Relaxed structures from a DFT study of these cases:
- C on Si's site with added H near the interface of HfO2/SiO2 on Si0.75Ge0.25(001) strained to Si
- C on Si's site near the interface of HfO2/SiO2 on Si0.75Ge0.25(001) strained to Si

They can include metastable forms and reference structures, such as a clean host or a free molecule. Learned potentials proposed many of the starting structures, and made any amorphous part.

A periodic cell (CGe22H5Hf33O130Si99, net moment 1 μB), relaxed in HSE06:
290
Lattice="10.8885 0 0 0 10.8885 0 1.0626 -0.3853 38.1647" pbc="T T T"
O 2.814 2.79 0.111
Si 4.022 3.88 0.241
O 8.287 8.161 0.157
Si 9.456 9.288 0.218
Si 1.575 1.765 0.348
Si 1.976 7.087 0.309
Si 4.041 9.418 0.304
Si 7.183 7.005 0.417
Si 7.471 1.822 0.52
Si 9.106 3.586 0.52
Si 0.219 8.16 1.52
Ge 2.803 0.083 1.572
Si 5.643 2.804 1.633
Ge 5.561 8.201 1.646
Si 8.491 0.068 1.654
Si 3.044 5.531 1.652
Ge 10.927 2.77 1.781
Ge 8.274 5.413 1.758
Si 4.262 1.411 2.963
Ge 1.526 4.238 3.008
Si 9.779 6.817 2.979
Si 1.486 9.549 2.991
Ge 6.99 9.637 2.987
Si 4.305 6.83 3.128
Si 9.736 1.313 3.194
Si 6.876 4.124 3.156
Si 5.587 0.081 4.381
Si 8.304 2.737 4.431
Ge 2.888 2.764 4.383
Si 0.166 5.53 4.445
Si 2.884 8.231 4.38
Ge 8.371 8.183 4.369
Si 0.228 -0.021 4.495
Si 5.618 5.509 4.542
Si 1.539 1.399 5.84
Si 6.952 1.389 5.772
Si 4.229 4.128 5.798
Si 9.679 4.125 5.776
Si 1.534 6.88 5.753
Si 9.709 9.544 5.795
Si 4.251 9.603 5.766
Si 7.004 6.874 5.86
Ge 8.33 0.025 7.168
Si 2.943 0.08 7.188
Ge 5.585 2.738 7.158
Si 11.002 2.754 7.169
Ge 2.871 5.51 7.157
Si 8.37 5.49 7.189
Ge 11.042 8.168 7.177
Si 5.63 8.291 7.172
Si 1.466 4.132 8.503
Si 4.279 6.9 8.491
Ge 1.535 9.598 8.545
Si 4.284 1.396 8.619
Si 9.661 1.399 8.595
Ge 6.971 4.122 8.569
Si 9.687 6.823 8.602
Si 6.975 9.607 8.631
Si 2.861 2.815 9.834
Si 11.017 0.029 9.929
Si 11.057 5.462 9.937
Si 5.606 5.566 9.861
Ge 2.933 8.204 9.949
Si 8.331 8.198 9.958
Si 5.686 0.119 10.054
Ge 8.248 2.686 10.07
Si 1.571 1.397 11.144
Si 4.062 4.377 11.092
Si 9.69 4.108 11.274
Si 1.512 6.836 11.298
Si 6.967 6.811 11.289
Si 4.365 9.561 11.287
Si 9.669 9.563 11.352
Si 6.92 1.402 11.707
H 5.25 3.051 12.429
Ge 3.048 0.167 12.529
Ge 11.057 2.655 12.531
Ge 8.248 5.36 12.684
Si 2.91 5.593 12.699
Ge 5.678 8.178 12.741
Si 11.066 8.191 12.656
Si 8.36 -0.064 12.876
C 5.921 2.417 13.052
Si 1.705 9.567 13.827
Ge 1.592 4.036 13.871
Si 4.567 1.385 14.019
Si 9.727 6.771 14.012
Si 9.85 1.28 14.082
Si 6.905 3.789 14.073
Si 4.26 6.876 14.178
Ge 7.054 9.427 14.382
Si 2.818 2.505 15.154
Si 10.903 5.155 15.192
Si 0.678 0.166 15.254
Si 8.717 2.883 15.305
Si 3.3 8.754 15.334
Si 5.825 5.567 15.367
Si 5.101 10.403 15.386
O 1.832 1.276 15.582
Si 8.241 7.671 15.589
O 9.762 4.08 15.738
O 7.135 6.48 15.731
H 0.736 5.785 16.316
O 3.106 3.278 16.551
O 8.212 2.128 16.664
O 11.284 10.313 16.692
H 5.324 -0.074 16.802
O 5.141 5.324 16.832
O 2.506 8.647 16.8
O 8.843 7.928 17.102
Si 1.307 9.359 17.654
O 6.524 3.512 18.033
Si 2.626 3.329 18.091
Si 7.903 2.675 18.152
O 1.11 3.938 18.219
O 10.096 5.871 18.185
Si 5.347 4.595 18.251
Si 9.797 7.451 18.335
O 11.199 8.251 18.282
O 9.27 3.43 18.628
O 2.681 1.842 18.695
O 3.867 4.144 18.773
Si 10.549 4.441 18.809
O 1.976 10.207 18.86
O 7.487 1.477 19.128
O 5.96 5.529 19.426
Si 2.079 0.72 19.671
O 9.048 7.722 19.775
O 0.579 1.237 20.044
O 6.679 10.053 20.133
Si 7.55 0.52 20.411
O 10.756 4.659 20.383
O 9.142 0.227 20.606
Si 6.389 5.163 20.947
O 2.946 0.57 21.018
Si 10.405 1.003 21.212
O 7.831 4.512 21.234
Si 9.212 7.96 21.373
Hf 6.005 8.776 21.454
O 5.283 4.147 21.59
O 6.38 6.636 21.645
O 7.088 1.182 21.8
O 3.254 5.747 21.829
O 10.365 8.922 21.775
Hf 9.72 4.436 21.982
O 4.159 8.214 22.035
O 10.039 2.384 22.056
O 9.326 6.546 22.216
O 7.862 8.528 22.186
O 2.859 3.135 22.33
O 1.565 7.69 22.311
Si 3.893 4.356 22.353
O 11.062 0.258 22.493
Si 3.025 7.176 22.53
O 5.427 10.238 22.737
Hf 3.14 1.025 22.931
O 11.279 4.786 23.309
Hf 0.708 9.219 23.289
O 2.605 9.946 23.44
Hf 7.583 6.613 23.473
Hf 6.585 0.831 23.686
O 4.896 1.919 23.729
O 1.591 1.809 23.88
O 3.846 4.587 24.007
O 6.474 4.994 23.986
Hf 10.443 1.529 24.107
O 8.858 4.847 24.101
O 8.411 1.969 24.166
O 3.356 7.199 24.203
O 5.886 7.592 24.194
Hf 1.848 3.818 24.336
Hf 4.45 9.18 24.284
O 11.464 7.814 24.82
Hf 10.426 6.018 24.886
O 8.727 7.421 24.934
O 10.644 10.6 24.894
Hf 5.045 5.906 25.149
O 6.22 10.141 25.058
O 3.712 0.321 25.228
Hf 7.502 3.594 25.176
O 11.007 3.049 25.418
O 1.377 5.471 25.614
O 6.576 1.665 25.687
Hf 4.538 2.176 25.864
O 2.716 2.996 26.053
O 5.587 3.996 26.092
Hf 2.158 7.303 26.171
O 3.709 8.762 26.183
O 6.695 6.262 26.49
O 3.756 6.014 26.668
O 8.61 9.754 26.678
O 9.787 5.986 26.763
Hf 6.829 -0.255 26.917
Hf 8.303 7.568 26.936
Hf 10.529 10.417 26.95
O 1.458 0.762 27.02
O 1.283 9.11 27.032
O 7.986 3.744 27.071
Hf 3.021 10.459 27.069
O 9.93 1.445 27.207
Hf 0.937 2.7 27.32
O 4.691 0.891 27.508
O 6.505 8.816 27.726
Hf 6.51 4.91 28.057
O 1.941 6.889 28.226
O 9.977 7.922 28.176
O 7.259 1.131 28.345
O 10.386 3.904 28.361
Hf 8.872 2.489 28.541
O 2.241 3.773 28.482
O 4.907 3.675 28.631
Hf 3.38 5.456 28.654
O 8.026 6.165 28.702
Hf 9.958 5.849 28.905
O 5.217 6.39 29.008
O 2.772 9.707 29.034
O 10.621 10.317 29.03
Hf 0.832 8.501 29.136
Hf 5.592 1.873 29.364
O 0.917 1.858 29.522
O 7.296 3.456 29.57
Hf 5.766 8.328 29.553
O 5.401 10.48 29.813
O 3.727 1.503 30.06
O 11.062 6.929 30.272
O 9.264 1.861 30.43
Hf 2.35 2.962 30.366
O 2.889 5.098 30.537
O 7.376 8.215 30.538
Hf 10.888 0.475 30.744
Hf 3.605 10.361 30.684
O 9.54 4.639 30.915
O 0.901 9.35 31.045
O 4.411 8.478 31.06
O 5.85 2.489 31.407
Hf 7.925 3.233 31.56
O 1.942 0.84 31.763
O 1.06 3.679 31.828
Si 10.58 4.488 32.131
Si 7.712 8.402 32.104
O 3.506 3.381 32.224
O 7.07 4.915 32.248
Hf 11.159 7.858 32.305
O 9.877 0.091 32.442
O 2.396 7.208 32.423
O 9.17 7.838 32.358
O 7.467 9.944 32.494
Hf 2.514 5.181 32.621
Si 4.826 2.593 32.676
O 7.813 1.7 32.795
O 11.239 5.805 32.775
O 6.506 7.583 32.916
O 3.211 9.836 32.863
O 4.247 1.115 33.044
Si 8.411 0.243 33.095
O 4.729 5.948 33.105
Hf 4.054 7.948 33.125
Si 2.739 0.469 33.153
O 9.768 3.583 33.24
Si 6.377 5.934 33.253
O 5.42 3.308 34.015
O 11.179 8.71 34.098
O 1.914 0.782 34.467
O 2.438 5.203 34.583
O 8.259 0.066 34.718
O 7.183 5.839 34.667
Si 9.976 3.429 34.9
O 3.417 7.608 34.98
O 11.501 2.88 35.242
O 8.788 2.496 35.43
O 9.621 4.903 35.442
O 9.257 7.457 35.412
O 3.477 2.525 35.498
Si 5.099 2.786 35.543
Si 10.75 8.133 35.532
Si 1.945 1.949 35.601
Si 8.479 6.056 35.631
Si 2.439 6.451 35.605
Si 7.798 1.239 35.727
O 6.187 1.565 35.669
O 11.822 6.982 35.887
O 5.424 3.776 36.799
O 10.799 9.201 36.786
O 1.852 1.256 37.059
O 2.838 5.886 37.079
O 7.857 5.994 37.127
O 8.099 0.788 37.238
H 5.754 9.608 37.264
H 10.654 3.628 37.36
O 3.981 7.946 37.998

A periodic cell (CGe22H5Hf33O130Si99, charge -1), relaxed in HSE06:
290
Lattice="10.8885 0 0 0 10.8885 0 1.0626 -0.3853 38.1647" pbc="T T T"
O 2.812 2.79 0.086
O 8.287 8.158 0.134
Si 4.019 3.88 0.245
Si 9.455 9.287 0.223
Si 1.976 7.088 0.319
Si 4.041 9.414 0.31
Si 1.578 1.763 0.352
Si 7.184 7.005 0.422
Si 7.469 1.821 0.529
Si 9.105 3.584 0.525
Si 0.218 8.162 1.526
Ge 2.805 0.082 1.577
Si 5.639 2.806 1.632
Si 8.489 0.065 1.659
Si 3.042 5.53 1.658
Ge 5.562 8.2 1.652
Ge 10.93 2.771 1.784
Ge 8.275 5.415 1.76
Si 4.261 1.416 2.967
Ge 1.526 4.237 3.019
Si 9.779 6.818 2.986
Si 1.486 9.551 2.997
Ge 6.99 9.636 2.996
Si 4.304 6.829 3.135
Si 9.736 1.313 3.197
Si 6.872 4.126 3.156
Si 5.587 0.087 4.385
Si 8.3 2.737 4.431
Ge 2.891 2.765 4.396
Si 2.884 8.234 4.388
Ge 8.371 8.182 4.38
Si 0.227 -0.019 4.502
Si 0.164 5.531 4.452
Si 5.617 5.507 4.55
Si 6.953 1.391 5.782
Si 4.234 4.127 5.816
Si 9.67 4.125 5.777
Si 1.537 6.878 5.761
Si 9.711 9.545 5.804
Si 4.25 9.614 5.769
Si 1.536 1.401 5.85
Si 7 6.875 5.869
Ge 8.332 0.026 7.179
Si 2.948 0.091 7.199
Ge 5.592 2.737 7.179
Si 10.995 2.761 7.172
Ge 2.87 5.511 7.17
Si 8.362 5.486 7.196
Ge 11.045 8.168 7.186
Si 5.625 8.299 7.173
Si 1.469 4.12 8.509
Si 4.292 6.902 8.493
Si 4.271 1.412 8.645
Si 9.662 1.404 8.607
Ge 6.961 4.139 8.597
Si 9.684 6.821 8.604
Ge 1.54 9.603 8.551
Si 6.972 9.609 8.639
Si 11.03 0.037 9.94
Si 2.893 2.879 9.859
Si 5.543 5.54 9.881
Si 11.061 5.462 9.934
Ge 2.935 8.199 9.949
Si 8.326 8.191 9.964
Si 5.69 0.126 10.068
Ge 8.24 2.682 10.085
Si 1.609 1.409 11.128
Si 4.231 4.213 11.225
Si 9.705 4.097 11.274
Si 1.52 6.828 11.302
Si 6.957 6.78 11.267
Si 4.375 9.55 11.29
Si 9.682 9.552 11.351
Si 6.944 1.376 11.739
Ge 3.075 0.171 12.534
Ge 11.085 2.646 12.528
H 5.324 2.986 12.492
Si 2.951 5.556 12.611
Si 11.076 8.18 12.648
Ge 8.246 5.338 12.676
Ge 5.686 8.15 12.736
Si 8.382 -0.085 12.882
C 6 2.337 13.132
Ge 1.638 4.038 13.847
Si 1.728 9.552 13.818
Si 9.741 6.745 14.001
Si 4.616 1.349 14.053
Si 9.876 1.266 14.075
Si 6.943 3.75 14.092
Si 4.254 6.826 14.148
Ge 7.066 9.401 14.373
Si 2.848 2.491 15.136
Si 0.707 0.157 15.24
Si 10.942 5.139 15.175
Si 8.764 2.876 15.308
Si 5.841 5.54 15.345
Si 3.315 8.708 15.319
Si 5.111 10.351 15.4
O 1.85 1.274 15.587
Si 8.251 7.646 15.572
O 7.14 6.462 15.738
O 9.822 4.058 15.766
H 0.762 5.789 16.3
O 3.124 3.267 16.545
O 8.256 2.119 16.676
O 11.308 10.309 16.69
H 5.333 -0.152 16.826
O 5.16 5.3 16.824
O 2.514 8.613 16.796
O 8.849 7.908 17.099
Si 1.324 9.342 17.636
Si 2.648 3.314 18.077
O 6.548 3.497 18.056
Si 7.931 2.666 18.15
O 1.134 3.925 18.231
Si 5.364 4.579 18.237
O 10.117 5.863 18.195
Si 9.809 7.444 18.321
O 11.206 8.252 18.289
O 2.698 1.83 18.695
O 9.289 3.423 18.658
O 3.888 4.124 18.775
Si 10.572 4.433 18.803
O 1.995 10.185 18.856
O 7.519 1.465 19.132
O 5.967 5.517 19.424
Si 2.092 0.7 19.652
O 9.063 7.71 19.776
O 0.592 1.217 20.038
O 6.694 10.044 20.136
Si 7.566 0.51 20.41
O 10.778 4.653 20.386
O 9.154 0.206 20.628
Si 6.394 5.148 20.939
O 2.953 0.558 21.012
Si 10.424 0.989 21.208
O 7.837 4.506 21.247
Si 9.222 7.944 21.369
Hf 6.016 8.758 21.441
O 5.291 4.132 21.593
O 6.379 6.619 21.647
O 7.096 1.174 21.799
O 3.263 5.737 21.831
O 10.365 8.911 21.795
Hf 9.734 4.424 21.966
O 4.17 8.205 22.05
O 10.055 2.369 22.057
O 9.341 6.532 22.221
O 7.866 8.505 22.182
O 2.861 3.127 22.329
Si 3.901 4.344 22.349
O 1.575 7.682 22.313
O 11.09 0.25 22.492
Si 3.034 7.165 22.533
O 5.448 10.217 22.734
Hf 3.141 1.015 22.916
O 11.286 4.774 23.311
Hf 0.718 9.211 23.291
O 2.619 9.937 23.442
Hf 7.589 6.593 23.464
Hf 6.593 0.818 23.678
O 4.899 1.9 23.723
O 1.602 1.801 23.885
O 3.854 4.572 24.007
O 6.479 4.977 23.99
Hf 10.453 1.521 24.1
O 8.864 4.835 24.106
O 8.421 1.956 24.166
O 3.362 7.183 24.206
O 5.895 7.573 24.199
Hf 1.856 3.808 24.336
Hf 4.463 9.164 24.278
O 11.472 7.805 24.823
Hf 10.432 6.009 24.881
O 8.729 7.408 24.931
O 10.651 10.592 24.893
O 6.228 10.129 25.057
O 3.721 0.31 25.236
Hf 7.512 3.581 25.175
Hf 5.053 5.892 25.15
O 11.015 3.036 25.419
O 1.382 5.461 25.614
O 6.582 1.654 25.682
Hf 4.543 2.163 25.858
O 2.723 2.987 26.055
O 5.594 3.983 26.097
Hf 2.165 7.293 26.171
O 3.715 8.751 26.181
O 6.7 6.253 26.494
O 3.762 6.002 26.669
O 8.618 9.744 26.676
O 9.793 5.979 26.76
Hf 6.837 -0.261 26.913
Hf 8.31 7.556 26.932
Hf 10.537 10.408 26.949
O 1.466 0.751 27.021
O 1.291 9.101 27.033
O 7.993 3.735 27.072
Hf 3.03 10.448 27.068
O 9.937 1.434 27.21
Hf 0.945 2.689 27.321
O 4.699 0.885 27.509
O 6.507 8.813 27.725
Hf 6.517 4.9 28.058
O 1.95 6.881 28.227
O 9.985 7.915 28.173
O 7.266 1.124 28.343
O 10.394 3.897 28.359
Hf 8.88 2.481 28.543
O 2.246 3.766 28.482
O 4.913 3.673 28.638
Hf 3.388 5.447 28.657
O 8.034 6.157 28.702
Hf 9.966 5.841 28.904
O 5.224 6.385 29.009
O 2.781 9.699 29.036
O 10.627 10.308 29.029
Hf 0.839 8.492 29.137
Hf 5.598 1.866 29.365
O 0.922 1.85 29.52
O 7.303 3.449 29.569
Hf 5.769 8.324 29.553
O 5.409 10.48 29.817
O 3.731 1.498 30.056
O 11.07 6.921 30.268
O 9.272 1.854 30.429
Hf 2.354 2.957 30.367
O 2.892 5.091 30.537
O 7.38 8.21 30.534
Hf 10.893 0.467 30.745
Hf 3.611 10.357 30.687
O 9.546 4.634 30.91
O 0.904 9.342 31.045
O 4.416 8.475 31.058
O 5.853 2.486 31.405
Hf 7.93 3.228 31.563
O 1.946 0.833 31.76
O 1.062 3.671 31.827
Si 10.583 4.482 32.129
Si 7.717 8.394 32.102
O 3.508 3.374 32.222
O 7.072 4.91 32.242
O 9.175 7.827 32.349
Hf 11.164 7.853 32.311
O 9.881 0.085 32.441
O 2.4 7.201 32.42
O 7.474 9.935 32.492
Hf 2.518 5.174 32.626
Si 4.829 2.588 32.677
O 7.814 1.689 32.785
O 11.244 5.798 32.773
O 6.51 7.576 32.911
O 3.212 9.829 32.86
O 4.251 1.105 33.032
Si 8.414 0.236 33.096
O 4.733 5.942 33.102
Hf 4.057 7.942 33.129
Si 2.742 0.463 33.153
O 9.765 3.578 33.234
Si 6.381 5.927 33.253
O 5.423 3.302 34.012
O 11.175 8.711 34.094
O 1.915 0.777 34.463
O 2.445 5.202 34.582
O 8.259 0.064 34.717
O 7.186 5.833 34.663
Si 9.976 3.425 34.9
O 3.418 7.604 34.976
O 11.503 2.874 35.228
O 8.783 2.493 35.415
O 9.622 4.902 35.432
O 9.256 7.454 35.399
O 3.477 2.52 35.48
Si 5.1 2.784 35.546
Si 10.747 8.133 35.534
Si 1.947 1.944 35.602
Si 8.48 6.053 35.634
Si 2.439 6.448 35.611
Si 7.797 1.235 35.732
O 6.187 1.559 35.662
O 11.82 6.976 35.867
O 5.424 3.776 36.793
O 10.802 9.199 36.782
O 1.853 1.252 37.054
O 2.833 5.888 37.081
O 7.858 5.992 37.124
O 8.104 0.79 37.237
H 5.751 9.602 37.264
H 10.641 3.613 37.354
O 3.983 7.941 37.991

A periodic cell (Ge22H5Hf33O130Si100, charge -1), relaxed in r2SCAN:
290
Lattice="10.8885 0 0 0 10.8885 0 1.0626 -0.3853 38.1647" pbc="T T T"
O 2.838 2.775 0.054
O 8.309 8.142 0.103
Si 4.041 3.875 0.228
Si 9.47 9.282 0.207
Si 1.591 1.759 0.332
Si 1.996 7.068 0.301
Si 4.066 9.393 0.276
Si 7.198 6.995 0.406
Si 7.497 1.814 0.496
Si 9.137 3.581 0.487
Ge 2.823 0.061 1.535
Si 0.243 8.152 1.499
Si 8.506 0.061 1.642
Si 5.671 2.791 1.608
Si 3.06 5.515 1.645
Ge 5.585 8.198 1.635
Ge 8.296 5.401 1.73
Ge 0.064 2.768 1.767
Si 4.29 1.385 2.925
Ge 1.557 4.214 3.009
Si 9.805 6.8 2.952
Si 1.516 9.534 2.975
Ge 7.023 9.619 2.982
Si 6.906 4.11 3.139
Si 4.331 6.817 3.112
Si 9.761 1.306 3.179
Si 5.612 0.065 4.364
Ge 2.942 2.736 4.359
Si 8.339 2.729 4.434
Si 0.189 5.518 4.429
Ge 8.401 8.149 4.352
Si 2.908 8.213 4.376
Si 0.251 -0.033 4.477
Si 5.639 5.488 4.523
Si 1.583 1.38 5.809
Si 6.967 1.384 5.764
Si 4.243 4.119 5.79
Si 9.727 4.112 5.791
Si 7.024 6.846 5.837
Si 1.531 6.877 5.751
Si 9.731 9.528 5.775
Si 4.272 9.597 5.761
Ge 8.358 0.018 7.139
Ge 2.838 5.476 7.131
Si 5.668 8.277 7.129
Si 2.946 0.055 7.178
Si 0.203 2.74 7.165
Ge 5.605 2.737 7.157
Si 8.394 5.482 7.182
Ge 11.062 8.176 7.183
H 5.527 5.667 7.405
Si 4.547 6.604 8.324
Si 9.76 1.353 8.535
Si 4.295 1.373 8.59
Si 1.528 4.11 8.561
Ge 7.013 4.11 8.562
Si 9.726 6.801 8.601
Ge 1.613 9.531 8.574
Si 7.008 9.561 8.568
Ge 3.073 8.048 9.839
Si 11.06 -0.02 9.909
Ge 8.38 2.673 9.95
Si 2.952 2.799 9.906
Si 8.354 8.183 9.944
Si 5.681 0.026 9.952
Si 5.666 5.43 10.011
Si 11.098 5.459 9.967
Si 1.559 1.391 11.136
Si 9.706 4.106 11.287
Si 1.596 6.834 11.303
Si 6.994 6.829 11.318
Si 4.341 9.519 11.253
Si 7.007 1.336 11.403
Si 4.309 4.102 11.391
Si 9.7 9.537 11.354
Ge 2.968 0.088 12.499
Ge 11.064 2.658 12.551
Si 2.967 5.536 12.706
Ge 8.35 5.472 12.707
Ge 5.672 8.199 12.748
Si 11.108 8.169 12.675
Si 8.338 -0.032 12.805
Si 5.664 2.715 12.777
Ge 1.57 4.066 13.898
Si 1.647 9.591 13.878
Si 4.291 1.31 14.081
Si 9.772 1.315 14.07
Si 9.761 6.845 14.09
Si 6.989 4.096 14.165
Si 4.238 6.903 14.188
Ge 7.034 9.515 14.357
Si 2.648 2.488 15.233
Si 10.925 5.201 15.246
Si 0.55 0.172 15.302
Si 8.716 2.967 15.324
Si 5.843 5.751 15.447
Si 3.259 8.758 15.356
Si 5.053 10.403 15.413
Si 8.251 7.821 15.626
O 1.573 1.368 15.766
O 9.82 4.095 15.83
O 7.066 6.736 15.914
H 0.803 5.802 16.36
O 3.078 3.284 16.591
O 8.172 2.195 16.67
O 11.185 10.242 16.718
H 5.279 -0.052 16.825
O 2.471 8.636 16.836
O 5.119 5.392 16.874
O 8.894 8.067 17.135
Si 1.271 9.352 17.678
Si 2.599 3.367 18.125
O 6.474 3.54 18.091
Si 7.862 2.708 18.165
O 1.072 3.958 18.25
O 10.032 5.9 18.183
Si 5.311 4.646 18.278
Si 9.785 7.492 18.362
O 11.215 8.245 18.397
O 9.227 3.453 18.678
O 2.69 1.895 18.767
O 3.825 4.213 18.807
Si 10.506 4.476 18.81
O 1.955 10.251 18.849
O 7.464 1.483 19.124
O 5.937 5.579 19.455
Si 2.06 0.743 19.684
O 9.002 7.73 19.802
O 0.558 1.267 20.055
O 6.663 10.063 20.149
Si 7.529 0.539 20.414
O 10.731 4.719 20.389
O 9.121 0.24 20.625
O 2.915 0.556 21.044
Si 6.377 5.18 20.961
Si 10.387 1.022 21.221
O 7.823 4.528 21.246
Si 9.191 7.98 21.392
Hf 5.994 8.786 21.467
O 5.277 4.147 21.598
O 6.372 6.649 21.677
O 7.062 1.209 21.803
O 3.243 5.748 21.827
O 10.354 8.946 21.768
Hf 9.712 4.454 21.983
O 10.025 2.405 22.069
O 4.142 8.221 22.053
O 9.32 6.57 22.25
O 7.846 8.556 22.219
O 2.841 3.131 22.328
Si 3.881 4.354 22.35
O 1.542 7.687 22.317
O 11.049 0.273 22.502
Si 3.005 7.174 22.534
O 5.392 10.262 22.735
Hf 3.135 1.022 22.945
O 11.283 4.803 23.31
Hf 0.687 9.226 23.292
Hf 7.573 6.621 23.492
O 2.581 9.943 23.457
Hf 6.57 0.84 23.689
O 4.893 1.944 23.74
O 1.584 1.805 23.901
O 3.832 4.587 24.01
O 6.46 4.993 23.982
Hf 10.428 1.53 24.119
O 8.851 4.853 24.118
O 8.401 1.969 24.168
O 3.338 7.193 24.21
O 5.872 7.601 24.207
Hf 1.838 3.818 24.334
Hf 4.435 9.18 24.284
O 11.453 7.819 24.825
Hf 10.42 6.023 24.892
O 8.719 7.442 24.948
O 10.626 10.591 24.896
Hf 5.031 5.91 25.145
O 6.213 10.137 25.051
O 3.709 0.326 25.221
Hf 7.495 3.594 25.172
O 10.991 3.062 25.421
O 1.37 5.47 25.628
O 6.571 1.66 25.703
Hf 4.533 2.186 25.877
O 2.709 3.001 26.061
O 5.579 3.999 26.093
Hf 2.149 7.306 26.171
O 3.707 8.761 26.189
O 6.691 6.261 26.484
O 3.751 6.011 26.668
O 8.593 9.759 26.683
O 9.781 5.986 26.768
Hf 6.809 -0.253 26.915
Hf 8.289 7.575 26.942
O 1.447 0.763 27.007
O 1.273 9.109 27.029
Hf 10.512 10.408 26.951
O 7.988 3.747 27.064
Hf 3.012 10.462 27.064
O 9.915 1.44 27.193
Hf 0.931 2.703 27.318
O 4.684 0.88 27.511
O 6.48 8.809 27.714
Hf 6.502 4.904 28.052
O 1.94 6.895 28.231
O 9.965 7.937 28.177
O 7.258 1.124 28.349
O 10.382 3.904 28.358
Hf 8.869 2.485 28.538
O 2.232 3.781 28.477
O 4.896 3.662 28.615
Hf 3.372 5.46 28.655
O 8.015 6.164 28.706
Hf 9.947 5.844 28.911
O 5.217 6.379 29.006
O 2.762 9.713 29.027
O 10.61 10.324 29.033
Hf 0.825 8.501 29.139
Hf 5.589 1.871 29.365
O 0.914 1.857 29.501
Hf 5.752 8.32 29.547
O 7.291 3.46 29.56
O 5.403 10.481 29.821
O 3.717 1.5 30.048
O 11.061 6.925 30.268
O 9.271 1.873 30.429
Hf 2.345 2.96 30.359
O 2.893 5.101 30.537
O 7.37 8.197 30.52
Hf 10.89 0.48 30.745
Hf 3.599 10.357 30.681
O 9.527 4.661 30.885
O 4.39 8.463 31.042
O 0.905 9.351 31.045
O 5.837 2.501 31.392
Hf 7.918 3.237 31.555
O 1.935 0.848 31.753
O 1.039 3.677 31.807
Si 10.561 4.495 32.109
Si 7.698 8.393 32.091
O 3.487 3.369 32.226
O 7.056 4.924 32.216
O 9.159 7.829 32.349
Hf 11.152 7.861 32.308
O 9.867 0.086 32.431
O 2.379 7.203 32.413
O 7.452 9.94 32.462
Hf 2.499 5.174 32.621
Si 4.819 2.592 32.671
O 7.788 1.692 32.772
O 11.22 5.804 32.776
O 6.484 7.581 32.903
O 3.196 9.828 32.852
O 4.25 1.103 33.024
Si 8.393 0.236 33.078
Si 2.735 0.467 33.146
O 4.708 5.934 33.089
Hf 4.038 7.941 33.122
O 9.73 3.58 33.201
Si 6.359 5.928 33.24
O 5.429 3.313 33.998
O 11.177 8.722 34.085
O 1.908 0.775 34.458
O 2.425 5.184 34.575
O 7.17 5.829 34.648
O 8.242 0.056 34.698
Si 9.958 3.428 34.871
O 3.397 7.594 34.967
O 11.489 2.879 35.187
O 8.762 2.498 35.393
O 9.619 4.91 35.401
O 9.24 7.465 35.376
O 3.469 2.54 35.456
Si 5.097 2.794 35.533
Si 10.736 8.136 35.522
Si 1.938 1.959 35.583
Si 8.471 6.057 35.614
Si 2.419 6.433 35.605
Si 7.784 1.231 35.715
O 6.172 1.556 35.653
O 11.797 6.964 35.857
O 5.432 3.793 36.773
O 10.804 9.209 36.763
O 1.844 1.273 37.04
O 2.823 5.862 37.068
O 7.856 5.985 37.108
O 8.114 0.77 37.211
H 5.778 9.58 37.229
H 10.686 3.618 37.323
O 4.026 7.9 37.951
